Relaxed structures: amorphous C61B30N9 at 3.259 g/cm³

A learned potential made each cell by melting and quenching, and DFT then relaxed it at 0 K.

A cell of the glass, at a fixed density (B29C60N9), relaxed in r2SCAN+rVV10:
98
Lattice="8.3927 0 0 0 8.3927 0 0 0 8.3927" pbc="T T T"
B 0.109 0.898 0.017
N 5.031 0.445 0.165
C 7.874 6.272 0.229
C 2.286 6.036 0.326
N 8.105 2.401 0.429
B 6.016 4.103 0.45
C 3.622 6.665 0.43
C 6.53 6.763 0.397
B 2.484 0.918 0.523
C 0.56 3.725 0.527
N 5.521 2.766 0.656
C 3.35 3.928 1.151
B 6.866 2.322 1.301
B 2.921 2.425 1.288
C 0.19 6.798 1.348
C 0.352 8.328 1.271
C 1.378 5.964 1.541
C 5.167 0.485 1.669
B 4.732 3.581 1.7
C 3.801 7.147 1.691
C 1.699 0.332 1.761
C 1.019 4.456 1.765
C 5.961 4.773 1.856
B 6.208 6.483 1.922
C 6.523 0.975 2.077
C 2.333 3.976 2.24
C 7.734 0.141 2.427
B 7.07 3.747 2.381
C 5.018 7.441 2.35
C 2.666 7.713 2.388
B 4.042 1.396 2.463
C 7.67 6.94 2.559
C 2.317 2.539 2.785
C 8.387 4.352 2.824
C 1.44 1.333 2.901
N 4.865 2.63 2.934
C 1.991 6.418 2.865
B 6.384 2.273 2.957
B 5.471 5.097 3.227
C 3.345 0.201 3.385
B 2.696 5.062 3.421
C 0.062 0.951 3.501
B 7.899 5.732 3.645
C 4.532 7.804 3.771
B 0.881 6.889 3.886
C 4.141 5.188 4.048
C 2.208 0.697 4.14
C 0.483 3.901 4.056
B 7.439 1.975 4.244
N 6.571 5.334 4.223
C 4.446 2.741 4.275
B 2.68 2.899 4.374
C 0.905 8.366 4.39
C 5.433 0.301 4.533
C 1.826 4.245 4.508
C 4.392 6.579 4.686
C 4.907 1.565 5.044
C 7.951 3.358 5.002
C 4.284 3.963 4.98
B 5.935 6.553 5.04
C 6.508 8.017 5.023
C 6.833 4.271 5.14
C 0.374 6.048 5.092
C 2.375 1.685 5.23
B 6.339 1.722 5.519
C 1.464 5.082 5.679
C 0.614 0.212 5.774
B 3.484 6.999 5.828
B 3.667 1.299 6.013
B 1.082 1.694 6.097
C 7.645 8.102 6.076
C 7.883 6.599 6.184
C 0.18 2.99 6.296
C 4.026 3.813 6.38
C 6.478 4.668 6.373
C 2.517 5.919 6.376
C 6.408 6.081 6.404
N 3.334 8.253 6.628
C 0.866 4.239 6.8
B 1.77 8.204 6.878
N 6.488 1.68 6.993
C 3.869 2.487 7.075
C 3.57 5.008 7.15
C 7.25 0.435 7.374
B 7.474 2.736 7.393
B 0.292 6.234 7.386
N 1.699 6.618 7.462
C 6.805 4.111 7.594
C 5.723 6.411 7.615
N 1.483 1.032 7.728
B 5.178 1.897 7.881
B 2.512 2.357 7.897
C 1.69 3.693 7.934
C 4.474 5.986 7.857
B 8.117 4.751 8.072
B 6.248 8.097 8.207
B 3.673 8.333 8.183
C 2.754 4.628 8.353

A cell of the glass, at a fixed density (B31C62N9), relaxed in r2SCAN+rVV10:
102
Lattice="8.5013 0 0 0 8.5013 0 0 0 8.5013" pbc="T T T"
B 4.32 1.63 0.03
C 5.846 8.135 0.04
B 5.364 3.853 0.149
C 5.803 5.385 0.24
B 7.902 1.154 0.502
C 8.297 5.944 0.459
B 5.237 6.757 0.523
C 2.491 5.105 0.646
N 4.845 2.673 0.982
C 2.302 3.629 1.024
C 3.875 7.121 1.002
C 8.383 7.367 1.012
C 6.352 0.397 1.238
C 7.74 3.67 1.198
B 1.621 0.731 1.348
C 3.096 1.116 1.265
C 1.334 7.694 1.25
N 0.534 1.74 1.545
C 7.761 5.101 1.515
B 0.784 3.289 1.554
C 3.068 5.983 1.727
B 5.83 1.909 1.768
B 3.428 2.643 1.837
C 3.899 8.453 1.834
B 6.334 5.542 1.917
B 7.381 7.998 2.014
C 5.274 0.453 2.278
C 6.764 3.038 2.332
C 2.053 6.94 2.375
C 0.095 5.285 2.645
N 6.623 6.88 2.743
N 0.766 4.181 2.845
C 5.961 4.318 2.835
C 3.854 5.423 2.878
C 0.218 1.633 2.974
B 3.271 7.794 3.127
C 8.047 0.326 3.165
C 3.677 2.668 3.429
C 7.49 2.466 3.521
B 1.06 6.491 3.461
B 5.49 7.476 3.501
B 4.418 4.107 3.552
B 7.763 6.436 3.603
C 4.214 6.585 3.646
B 5.575 0.711 3.827
C 1.377 1.719 3.887
B 1.632 4.218 3.908
C 0.386 7.861 3.941
C 7.078 1.092 4.072
C 2.346 2.901 4.086
B 1.816 0.355 4.247
C 4.283 1.493 4.227
C 6.475 4.555 4.258
N 3.241 0.195 4.437
C 7.32 3.42 4.615
N 1.44 5.545 4.616
C 7.227 5.773 4.838
C 5.132 4.412 4.995
C 3.894 6.35 5.096
C 5.51 8.04 5.278
B 8.319 8.068 5.294
N 7.758 0.919 5.401
B 2.643 5.686 5.396
B 0.689 1.438 5.543
C 4.594 1.868 5.634
B 2.338 2.931 5.615
B 3.948 7.816 5.556
C 6.207 6.618 5.677
B 0.284 5.657 5.782
C 5.245 3.236 5.911
B 8.193 3.747 5.861
C 5 5.675 5.856
C 6.697 3.06 6.019
C 0.893 2.869 6.063
C 5.545 0.825 6.318
C 3.305 1.979 6.317
C 0.013 7.062 6.348
B 6.954 1.588 6.547
C 1.388 0.477 6.598
C 2.497 5.061 6.715
C 7.101 6.885 6.837
C 2.689 0.74 6.899
C 7.327 4.184 7.027
B 1.542 3.714 7.134
N 1.122 5.103 7.147
C 3.684 8.126 7.126
C 4.74 3.565 7.276
B 4.679 5.174 7.394
C 0.806 7.878 7.367
C 4.891 0.404 7.642
C 3.591 2.697 7.558
C 3.295 5.539 7.849
B 7.097 5.56 7.828
C 6.977 7.844 7.793
N 7.509 1.948 7.904
C 3.175 7.076 8.097
C 2.266 2.969 8.228
B 7.512 3.298 8.236
B 2.556 1.488 8.316
C 1.719 7.175 8.344
C 8.209 8.271 8.338
C 1.194 5.752 8.47

A cell of the glass, at a fixed density (B29C60N9), relaxed in r2SCAN+rVV10:
98
Lattice="8.3927 0 0 0 8.3927 0 0 0 8.3927" pbc="T T T"
C 0.241 0.901 0.203
C 7.477 2.005 0.168
B 4.79 2.875 0.179
N 5.114 1.452 0.279
B 4.358 7.045 0.252
C 4.252 5.471 0.406
C 1.207 6.447 0.435
C 7.783 3.503 0.46
C 8.257 5.997 0.706
N 3.176 7.955 0.692
B 2.343 2.724 0.765
C 5.624 4.92 0.913
N 5.926 7.33 0.881
C 6.389 1.516 1.013
B 4.03 0.674 1.15
N 2.187 4.174 1.052
C 0.808 0.447 1.539
C 5.286 3.609 1.493
B 3.429 4.736 1.475
B 1.872 7.534 1.457
N 3.101 1.76 1.609
B 6.44 0.111 1.68
B 6.015 6.157 1.801
N 8.264 3.599 1.918
C 6.115 2.522 2.066
B 1.329 3.476 2.123
C 7.645 5.982 2.06
B 1.666 1.593 2.222
C 8.022 0.032 2.453
C 5.164 0.452 2.472
C 4.201 3.852 2.461
C 3.807 2.356 2.666
B 7.449 2.642 2.722
C 7.796 4.685 2.77
C 5.183 1.822 2.95
C 8.355 7.001 2.918
C 1.567 6.91 3.024
C 4.715 6.568 3.117
C 4.529 7.944 3.242
C 7.82 1.193 3.275
C 2.297 5.658 3.264
C 1.952 4.226 3.353
B 3.15 3.358 3.715
N 1.818 1.265 3.841
C 3.638 5.768 3.917
B 3.269 1.642 4.034
B 4.436 4.39 3.979
B 5.855 6.142 3.986
B 7.028 4.034 4.055
N 8.243 4.968 4.154
B 7.896 6.467 4.315
B 1.71 7.99 4.322
C 3.967 0.192 4.368
N 5.786 4.743 4.376
B 5.439 2.085 4.492
C 7.81 1.431 4.662
B 0.911 1.986 4.735
B 1.25 4.563 4.705
C 6.87 2.627 4.889
C 4.065 2.902 4.88
C 5.145 0.722 5.179
C 6.557 6.715 5.154
C 0.447 7.553 5.226
C 3.061 7.805 5.227
C 3.317 6.321 5.29
C 7.792 0.186 5.554
C 1.171 3.222 5.593
C 6.359 8.087 5.626
B 5.785 5.429 5.825
C 2.013 5.606 5.787
C 3.791 2.71 6.291
C 7.039 3.14 6.313
C 0.891 6.533 6.251
C 4.339 1.184 6.41
C 0.012 3.828 6.429
C 4.385 6.008 6.358
C 2.355 3.222 6.608
C 3.455 8.339 6.609
B 8.259 5.393 6.685
B 8.292 0.978 6.857
C 6.038 4.083 6.913
C 2.426 4.728 6.977
C 5.873 7.93 7.015
C 7.022 1.874 7.133
C 4.54 7.311 7.102
C 4.594 3.599 7.228
B 5.606 1.061 7.317
C 3.9 4.958 7.372
C 1.306 1.217 7.544
C 1.077 7.301 7.575
B 2.295 8.356 7.629
C 1.74 2.559 7.794
B 0.487 3.463 7.825
C 8.184 8.029 7.926
C 7.477 5.696 7.951
B 6.881 7.228 8.077
C 6.65 4.548 8.273
B 1.858 5.105 8.377

A cell of the glass, at a fixed density (B31C62N9), relaxed in r2SCAN+rVV10:
102
Lattice="8.5013 0 0 0 8.5013 0 0 0 8.5013" pbc="T T T"
C 6.345 5.282 0.086
C 1.21 6.851 0.07
C 2.603 4.889 0.272
C 5.633 7.501 0.309
C 2.331 3.496 0.377
C 6.592 0.009 0.528
B 6.491 2.499 0.653
C 7.702 5.456 0.719
C 4.24 1.012 0.89
C 5.17 4.729 0.855
C 3.335 7.209 0.941
N 8.08 2.786 1.033
C 2.242 6.129 0.987
C 1.756 1.095 1.092
C 0.27 7.651 1.094
B 3.012 0.197 1.24
C 6.519 1.063 1.442
C 2.107 2.566 1.414
C 5.611 3.481 1.544
C 7.788 6.666 1.519
C 4.75 7.035 1.492
B 7.924 4.21 1.634
C 0.669 0.429 1.887
C 5.202 0.865 2.022
B 8.005 1.586 2.049
C 4.803 5.646 1.989
B 1.609 5.677 2.332
C 6.568 4.014 2.629
N 0.483 4.758 2.619
B 4.657 3.093 2.667
C 7.02 6.592 2.677
C 5.08 7.943 2.651
C 2.253 2.88 2.805
B 3.542 5.299 2.945
C 6.011 5.378 2.972
C 4.935 1.692 3.195
C 1.353 0.217 3.25
C 3.433 3.803 3.328
N 2.439 7.721 3.284
C 6.384 7.69 3.348
N 8.283 2.377 3.376
B 0.842 3.506 3.387
B 8.074 5.684 3.36
C 2.367 6.297 3.494
B 3.818 8.125 3.637
B 2.34 1.563 3.672
B 6.927 2.995 3.833
N 3.812 1.109 3.874
N 6.084 1.692 4.088
B 7.025 0.319 4.241
C 0.231 0.151 4.337
B 5.42 5.364 4.423
B 0.307 1.638 4.525
C 0.799 3.88 4.918
C 7.899 5.955 4.862
B 6.578 7.063 4.91
B 3.206 3.346 5.044
C 2.056 5.996 4.975
C 0.674 6.553 5.144
C 4.139 7.543 5.067
C 2.146 2.033 5.176
N 5.197 6.605 5.179
B 4.086 0.709 5.348
C 6.885 3.66 5.285
C 2.019 4.567 5.368
B 5.483 1.923 5.484
C 8.069 4.564 5.5
C 0.828 2.581 5.623
C 5.55 4.382 5.587
C 0.685 7.883 5.581
N 6.717 8.356 5.713
C 2.967 6.944 5.77
C 4.585 3.217 5.867
C 2.713 0.983 6.055
C 2.034 8.087 6.206
C 6.78 2.419 6.331
B 5.441 0.384 6.353
B 7.911 8.035 6.507
B 8.218 1.915 6.551
C 2.497 4.185 6.607
B 5.204 5.957 6.563
C 8.304 4.623 6.985
C 3.645 6.343 7.001
B 0.559 3.274 7.153
C 2.625 1.642 7.407
C 4.725 3.036 7.413
C 2.081 3.046 7.493
C 3.091 5.115 7.454
N 7.549 6.973 7.457
C 6.197 2.904 7.625
B 6.878 4.316 7.553
C 0.136 0.857 7.65
C 2.026 7.898 7.715
C 6.141 6.513 7.761
B 4.72 0.021 7.916
B 0.064 5.889 7.911
C 3.466 7.496 7.966
C 1.638 0.792 8.12
B 4.029 1.794 8.129
B 8.42 2.271 8.259
B 4.139 4.175 8.366
B 7.86 8.192 8.357

A cell of the glass, at a fixed density (B29C60N9), relaxed in r2SCAN+rVV10:
98
Lattice="8.3927 0 0 0 8.3927 0 0 0 8.3927" pbc="T T T"
C 2.796 0.276 0.019
C 1.299 3.665 0.085
C 8.326 7.643 0.065
C 0.292 0.715 0.242
N 6.53 2.088 0.166
N 4.156 4.939 0.302
C 7.629 1.443 0.947
B 5.167 1.654 0.914
B 3.509 3.581 0.865
C 5.925 6.969 1.016
C 1.727 6.636 1.079
C 2.636 7.828 1.07
B 1.535 0.674 1.222
N 6.497 4.525 1.208
C 2.027 3.538 1.315
B 7.93 4.976 1.343
B 5.328 5.562 1.294
C 0.324 7.087 1.408
C 5.029 7.971 1.651
B 1.64 2.162 1.858
C 4.6 3.032 1.888
C 7.068 0.432 1.956
N 0.041 2.156 2.043
B 7.251 7.179 2.048
C 2.306 5.838 2.084
C 3.655 7.769 2.11
C 5.663 0.67 2.213
C 1.761 4.523 2.317
B 5.836 3.883 2.353
C 0.842 8.268 2.437
N 0.263 4.623 2.595
C 3.568 6.346 2.593
C 8.15 0.853 2.799
C 4.099 2.142 2.87
C 4.791 5.555 2.881
C 2.779 1.677 2.972
B 8.149 3.244 3.036
C 3.027 0.26 3.282
C 5.081 1.248 3.505
N 6.739 3.465 3.472
B 4.055 4.2 3.452
B 2.317 6.479 3.512
N 7.48 6.689 3.469
C 2.425 4.097 3.558
C 1.73 7.924 3.594
B 8.114 5.422 3.792
B 1.917 2.618 3.86
C 7.849 1.273 4.122
B 6.397 2.052 4.123
C 5.303 6.356 4.15
C 4.088 0.353 4.341
C 0.41 2.447 4.263
C 2.018 5.279 4.32
C 6.562 6.972 4.436
C 7.042 4.501 4.644
B 4.129 7.188 4.622
C 4.685 3.757 4.839
C 1.299 8.02 4.982
C 5.548 2.606 5.213
B 5.673 5.101 5.163
B 8.187 0.346 5.328
B 0.901 5.57 5.319
C 3.368 0.961 5.586
B 2.795 2.473 5.706
C 0.212 2.718 5.713
B 2.712 5.276 5.748
C 7.124 7.534 5.675
C 3.617 3.909 5.777
B 7.718 3.927 5.935
C 3.288 6.814 5.85
B 0.301 7.081 5.938
C 2.456 8.187 5.943
C 1.499 3.208 6.169
C 8.215 1.461 6.438
C 1.391 4.656 6.417
C 5.397 2.121 6.463
C 5.41 5.526 6.71
B 4.408 0.884 6.789
C 4.421 6.679 6.935
C 5.038 7.933 6.918
B 4.275 3.13 7.013
C 6.441 8.077 6.987
B 6.701 1.364 7.104
C 1.843 0.059 7.254
B 6.761 5.787 7.336
C 0.911 1.24 7.431
N 7.426 4.403 7.382
C 0.959 7.25 7.416
B 1.814 2.52 7.581
C 5.025 4.379 7.629
C 1.317 4.937 7.789
N 3.339 2.579 8.04
B 3.43 6.036 7.966
C 1.873 6.206 8.085
C 6.916 7.144 8.124
C 3.911 1.252 8.303
B 6.358 3.706 8.284
C 0.088 4.5 8.39

A cell of the glass, at a fixed density (B31C62N9), relaxed in r2SCAN+rVV10:
102
Lattice="8.5013 0 0 0 8.5013 0 0 0 8.5013" pbc="T T T"
C 1.973 2.116 0.018
B 5.397 7.547 0.313
B 0.408 2.403 0.398
C 1.27 8.138 0.415
B 5.303 4.421 0.46
C 1.559 5.573 0.458
C 6.973 0.862 0.559
C 3.648 4.244 0.58
C 3.4 7.007 0.552
C 6.925 7.86 0.682
C 4.793 1.918 0.803
C 0.065 5.393 0.79
B 6.162 5.852 0.901
B 8.381 3.863 1.02
C 2.011 6.902 0.989
N 4.231 8.128 0.994
B 4.242 5.759 1.071
C 3.791 0.861 1.215
B 1.589 3.088 1.21
C 2.326 4.485 1.197
C 8.253 1.339 1.281
C 4.663 3.328 1.288
C 5.974 1.393 1.45
C 0.47 0.095 1.579
C 7.776 7.696 1.884
C 8.11 6.214 2.09
N 7.535 3.559 2.163
B 2.799 1.124 2.347
C 6.67 5.791 2.29
C 1.856 7.058 2.525
C 1.58 0.05 2.6
B 7.643 2.108 2.561
C 2 2.468 2.612
B 2.063 4.007 2.612
C 4.138 6.015 2.67
C 6.235 1.477 2.773
C 4.94 3.557 2.753
B 6.399 4.316 2.803
B 5.572 6.502 3.013
B 7.034 8.464 3.142
C 0.677 6.188 3.181
C 3.094 6.837 3.212
B 4.011 4.624 3.341
C 3.975 1.242 3.481
C 5.121 2.224 3.469
B 8.298 3.933 3.489
C 1.093 4.758 3.54
N 5.785 7.744 3.669
C 1.189 2.02 3.821
C 1.133 0.489 3.907
N 8.342 2.467 3.924
B 4.524 8.351 3.923
N 7.097 4.629 4.239
C 8.2 8.428 4.197
C 8.431 6.914 4.363
C 3.306 7.481 4.502
C 3.176 1.502 4.684
B 1.994 4.265 4.775
C 3.537 4.81 4.813
B 7.22 5.99 4.767
C 2.336 0.23 4.871
C 2.079 2.587 4.888
B 5.199 2.64 4.997
B 7.871 2 5.328
B 7.283 3.854 5.39
C 7.907 0.468 5.541
B 5.361 0.574 5.548
C 4.434 3.926 5.48
C 3.734 6.225 5.453
C 0.693 7.074 5.561
C 4.215 1.515 5.687
N 6.517 2.709 5.673
B 1.608 6.09 5.981
N 6.542 6.058 6.065
C 6.608 0.252 6.219
C 1.847 0.563 6.24
C 1.676 2.206 6.263
C 0.546 8.334 6.344
C 1.047 4.808 6.41
B 5.01 6.02 6.378
C 0.252 2.519 6.479
C 8.249 4.203 6.526
N 2.84 6.357 6.647
C 4.64 4.474 6.783
B 6.489 7.366 6.83
C 3.825 1.579 7.081
B 6.269 2.727 7.223
C 7.074 5.005 7.185
C 2.931 0.356 7.318
C 2.744 2.641 7.346
N 5.043 7.159 7.43
B 2.146 5.136 7.484
B 3.492 7.394 7.506
B 6.429 1.092 7.609
C 3.326 4.058 7.579
C 5.867 4.157 7.559
B 7.902 2.778 7.687
B 0.322 7.85 7.745
C 5.063 1.718 7.851
C 7.511 7.223 7.991
C 7.43 5.809 8.381
C 2.155 0.73 8.494
